Relaxed crystal structures

AgCd5 (Cm), relaxed in r2SCAN:
{"group": "Cm", "cell": {"a": 11.023, "b": 3.122, "c": 7.247, "beta": 102.29}, "sites": [["Ag", "2a", 0, 0, 0], ["Cd", "2a", 0.0581, 0, 0.6167], ["Cd", "2a", 0.3393, 0, 0.6785], ["Cd", "2a", 0.3932, 0, 0.271], ["Cd", "2a", 0.668, 0, 0.3318], ["Cd", "2a", 0.7194, 0, 0.9485]]}

V2Al3 (C2/m), relaxed in r2SCAN:
{"group": "C2/m", "cell": {"a": 9.32, "b": 3.376, "c": 6.491, "beta": 134.16}, "sites": [["V", "4i", 0.3911, 0, 0.6114], ["Al", "2a", 0, 0, 0], ["Al", "4i", 0.1858, 0, 0.7811]]}

Ca3La (P4/nmm), relaxed in r2SCAN:
{"group": "P4/nmm", "origin": 2, "cell": {"a": 3.876, "c": 22.242}, "sites": [["Ca", "2c", 0.25, 0.25, 0.0636], ["Ca", "2c", 0.25, 0.25, 0.3186], ["Ca", "2c", 0.25, 0.25, 0.8092], ["La", "2c", 0.25, 0.25, 0.5545]]}

Ca3La (R-3m), no spin, relaxed in r2SCAN:
{"group": "R-3m", "cell": {"a": 3.84, "c": 39.025}, "sites": [["La", "3a", 0, 0, 0], ["Ca", "3b", 0, 0, 0.5], ["Ca", "6c", 0, 0, 0.2504]]}

NbV5 (P-3m1), relaxed in r2SCAN:
{"group": "P-3m1", "cell": {"a": 4.329, "c": 5.406}, "sites": [["Nb", "1a", 0, 0, 0], ["V", "1b", 0, 0, 0.5], ["V", "2d", "1/3", "2/3", 0.1672], ["V", "2d", "1/3", "2/3", 0.6518]]}
